Relaxed surfaces of CsH5Ca2S4Sr2Ba2 (I4/mmm)

Miller indices refer to the conventional cell with roughly a = 4.4 Å, c = 37.8 Å. A slab's termination, or an adsorbate's site, needn't be the most stable one. Unless it was free, the lattice is the bulk crystal's, which may come from another functional.

A (001) slab (2 Ba, 2 Ca, 1 Cs, 5 H, 4 S and 2 Sr atoms), relaxed in r2SCAN with the first 6 atoms held:
16
Lattice="4.4574 0 0 0 4.4574 0 0 0 33.0369" pbc="T T F"
Ba 2.229 2.229 13.006
S 0 0 13.272
Sr 0 0 16.226
S 2.229 2.229 16.175
S 0 0 19.206
Sr 2.229 2.229 19.155
H 0 0 8.212
Cs 2.229 2.229 8.173
Ca 0 0 10.526
H 2.229 0 10.569
H 0 2.229 10.569
S 2.229 2.229 22.098
Ba 0 0 22.41
H 2.229 0 24.738
H 0 2.229 24.738
Ca 2.229 2.229 24.766

A (110) slab (8 Ba, 8 Ca, 4 Cs, 20 H, 16 S and 8 Sr atoms), relaxed in r2SCAN:
64
Lattice="6.3037 0 0 -3.1518 19.001 0 0 0 28.9873" pbc="T T F"
H 2.159 2.638 8.714
H -0.993 16.363 8.714
Cs 3.23 0 9.403
H 0.045 0 9.494
Ca 0.196 2.416 9.705
S -0.112 5.099 9.706
S 3.04 13.902 9.706
Ca 3.348 16.585 9.705
Ba 3.068 4.979 9.757
Ba -0.083 14.022 9.757
S 3.053 8.047 9.971
S -0.099 10.954 9.971
Sr -0.087 8.037 10.06
Sr 3.065 10.964 10.06
H 4.679 2.32 11.126
H 1.527 16.681 11.126
H 1.313 2.442 11.581
H -1.839 16.559 11.581
H 3.106 0 12.822
Ca 3.144 2.31 12.845
Ca -0.007 16.692 12.845
Cs 6.261 0 12.869
Ba -0.044 4.706 12.918
S 3.11 5.043 12.875
S -0.042 13.958 12.875
Ba 3.107 14.295 12.918
S -0.067 7.955 12.991
Sr 3.083 8.006 12.982
Sr -0.068 10.995 12.982
S 3.085 11.046 12.991
H 4.843 2.411 14.365
H 1.692 16.59 14.365
H 1.692 2.411 14.623
H -1.46 16.59 14.623
Sr -0.068 8.006 16.006
S 3.085 7.955 15.996
S -0.067 11.046 15.996
Sr 3.083 10.995 16.006
Cs 3.109 0 16.118
Ca -0.007 2.31 16.142
Ba 3.107 4.706 16.07
S -0.042 5.043 16.112
S 3.11 13.958 16.112
Ba -0.044 14.295 16.07
Ca 3.144 16.692 16.142
H 6.258 0 16.165
H 4.465 2.442 17.406
H 1.313 16.559 17.406
H 1.527 2.32 17.862
H -1.625 16.681 17.862
Sr 3.065 8.037 18.927
Sr -0.087 10.964 18.927
S -0.099 8.047 19.016
S 3.053 10.954 19.016
Ba -0.083 4.979 19.23
Ba 3.068 14.022 19.23
Ca 3.348 2.416 19.282
S 3.04 5.099 19.281
S -0.112 13.902 19.281
Ca 0.196 16.585 19.282
H 3.197 0 19.493
Cs 0.078 0 19.585
H 5.311 2.638 20.273
H 2.159 16.363 20.273

A (101) slab (12 Ba, 12 Ca, 6 Cs, 30 H, 24 S and 12 Sr atoms), relaxed in r2SCAN:
96
Lattice="8.9147 0 0 -2.2287 19.1313 0 0 0 29.661" pbc="T T F"
Cs 2.229 0.171 7.891
H 0.149 2.834 8.323
H 4.308 2.836 8.323
Ba 2.228 4.721 8.971
Ba 6.686 4.696 8.991
S 2.228 7.712 9.466
S 6.687 7.677 9.463
H 0 16.598 9.689
S 2.207 13.477 9.8
S 6.708 13.465 9.797
Sr 2.227 10.58 9.924
Sr 6.687 10.565 9.921
Ca 6.689 16.144 9.985
Ca 2.227 16.151 9.989
H 2.198 18.637 10.026
H 6.716 18.634 10.025
H 4.459 16.223 10.326
H 2.228 1.924 10.407
Ca -0.036 1.856 10.458
Ca 4.492 1.858 10.459
H 6.686 2.158 10.591
S 0.014 4.54 11.068
S 4.443 4.543 11.067
Sr 0.002 7.457 11.442
Sr 4.455 7.462 11.44
S -0.003 10.437 11.815
S 4.46 10.448 11.805
Ba 4.459 13.67 11.931
Ba -0.001 13.619 11.978
H 2.053 16.022 12.242
H 6.863 16.013 12.24
Cs -0.001 18.394 12.441
Cs 4.458 18.377 12.452
H 0.035 1.574 12.787
H 4.421 1.576 12.787
Ba 6.685 3.914 13.231
Ba 2.229 3.941 13.253
S 2.23 7.139 13.623
S 6.685 7.136 13.62
Sr 2.229 10.14 14.003
Sr 6.686 10.137 14.003
S 2.233 13.096 14.216
S 6.682 13.095 14.218
H 4.458 15.763 14.496
Ca 2.218 15.809 14.552
Ca 6.698 15.808 14.552
H 0 15.708 14.712
H 2.229 18.093 14.831
H 6.686 18.093 14.831
H 6.686 1.346 14.949
Ca -0.012 1.246 15.109
Ca 4.468 1.246 15.109
H 2.228 1.291 15.165
S 0.004 3.959 15.443
S 4.453 3.958 15.445
Sr 0 6.917 15.658
Sr 4.457 6.914 15.658
S 0.001 9.919 16.041
S 4.456 9.915 16.038
Ba 0.001 13.141 16.43
Ba 4.457 13.113 16.408
H 2.265 15.478 16.874
H 6.651 15.48 16.874
Cs 0 17.808 17.209
Cs 4.458 17.792 17.22
H 4.633 1.033 17.419
H 8.738 1.041 17.421
Ba 2.227 3.384 17.73
Ba 6.687 3.435 17.683
S 6.689 6.618 17.846
S 2.226 6.606 17.856
Sr 2.231 9.592 18.221
Sr 6.684 9.597 18.219
S 2.243 12.512 18.594
S 6.672 12.514 18.593
H 0 14.896 19.07
Ca 2.194 15.196 19.202
Ca 6.722 15.198 19.203
H 2.227 0.832 19.335
H 4.458 15.13 19.254
H 2.259 17.549 19.635
H 6.656 17.552 19.636
Ca -0.003 0.911 19.676
Ca 4.459 0.903 19.672
Sr -0.001 6.489 19.74
Sr 4.459 6.474 19.737
S -0.022 3.589 19.864
S 4.479 3.577 19.861
H 6.686 0.457 19.972
S 4.459 9.342 20.196
S -0.001 9.378 20.198
Ba 4.458 12.333 20.69
Ba 0 12.358 20.67
H 2.378 14.219 21.338
H 6.537 14.22 21.338
Cs 4.457 16.883 21.771

A (112) slab (16 Ba, 16 Ca, 8 Cs, 40 H, 32 S and 16 Sr atoms), relaxed in r2SCAN:
128
Lattice="6.3037 0 0 0 38.5213 0 0 0 28.8174" pbc="T T F"
H 0 0.583 7.346
Cs 3.152 37.678 7.839
Ca 0 2.422 8.489
Ca 0 21.771 8.582
S 0 24.329 8.645
S 0 5.072 8.745
Ba 3.152 5.045 9.07
Ba 3.152 24.317 9.075
H 1.439 35.711 9.569
H 4.865 35.711 9.569
S 3.152 7.912 9.713
H 1.314 16.382 9.676
H 4.99 16.382 9.676
S 3.152 27.181 9.695
H 1.666 2.142 9.823
H 4.638 2.142 9.823
Sr 0 7.969 9.786
H 1.689 21.486 9.769
H 4.615 21.486 9.769
Sr 0 27.257 9.788
S 0 10.814 10.178
S 0 30.089 10.182
Sr 3.152 10.823 10.295
Sr 3.152 30.097 10.31
Ba 0 14.14 10.4
Ba 0 33.439 10.451
S 3.152 13.637 10.56
S 3.152 32.899 10.573
Ca 3.152 16.348 10.783
Ca 3.152 35.587 10.916
Cs 0 37.87 10.977
Cs 0 18.425 11.09
H 3.152 37.979 11.087
H 3.152 18.754 11.269
Ca 3.152 1.755 11.479
Ca 3.152 20.983 11.475
S 3.152 4.469 12.02
S 3.152 23.749 11.988
Ba 0 4.192 12.111
Ba 0 23.435 12.174
S 0 7.322 12.648
S 0 26.584 12.634
H 1.66 35.281 12.645
H 4.644 35.281 12.645
Sr 3.152 7.395 12.698
H 1.692 16.115 12.655
H 4.611 16.115 12.655
Sr 3.152 26.658 12.694
H 1.514 1.603 13.015
H 4.789 1.603 13.015
H 1.502 21.014 13.015
H 4.801 21.014 13.015
Sr 0 10.37 13.132
Sr 0 29.629 13.137
S 3.152 10.357 13.2
S 3.152 29.612 13.207
S 0 13.27 13.626
Ba 3.152 13.63 13.61
S 0 32.513 13.611
Ba 3.152 32.899 13.649
Ca 0 15.942 14.124
Ca 0 35.222 14.147
H 0 18.244 14.415
Cs 3.152 18.163 14.418
H 0 37.475 14.402
Cs 3.152 37.556 14.399
Ca 0 1.256 14.694
Ca 0 20.497 14.67
Ba 3.152 3.568 15.208
S 0 3.927 15.191
Ba 3.152 22.82 15.169
S 0 23.206 15.206
S 3.152 6.841 15.617
S 3.152 26.107 15.61
Sr 0 6.827 15.686
Sr 0 26.09 15.681
H 1.514 15.594 15.803
H 4.789 15.594 15.803
H 1.502 34.705 15.803
H 4.801 34.705 15.803
Sr 3.152 9.802 16.119
Sr 3.152 29.061 16.123
H 1.692 1.082 16.162
H 4.611 1.082 16.162
S 0 9.875 16.169
H 1.66 20.438 16.173
H 4.644 20.438 16.173
S 0 29.135 16.183
Ba 0 32.284 16.644
Ba 0 13.005 16.706
S 3.152 12.729 16.798
S 3.152 31.97 16.83
Ca 3.152 15.443 17.339
Ca 3.152 34.736 17.343
H 3.152 36.965 17.548
H 3.152 17.74 17.73
Cs 0 37.294 17.727
Cs 0 17.849 17.84
Ca 3.152 20.132 17.901
Ca 3.152 0.85 18.034
S 3.152 22.82 18.244
S 3.152 3.56 18.258
Ba 0 3.058 18.418
Ba 0 22.28 18.366
Sr 3.152 6.375 18.523
Sr 3.152 25.622 18.508
S 0 6.383 18.639
S 0 25.63 18.636
Sr 0 9.229 19.031
H 1.666 15.055 18.995
H 4.638 15.055 18.995
Sr 0 28.462 19.029
H 1.689 34.233 19.048
H 4.615 34.233 19.048
H 1.314 0.815 19.141
H 4.99 0.815 19.141
S 3.152 9.286 19.104
S 3.152 28.538 19.122
H 1.439 20.008 19.249
H 4.865 20.008 19.249
Ba 3.152 12.153 19.747
Ba 3.152 31.402 19.743
S 0 12.125 20.073
S 0 31.39 20.172
Ca 0 33.948 20.235
Ca 0 14.776 20.329
Cs 3.152 18.041 20.979
H 0 16.615 21.471
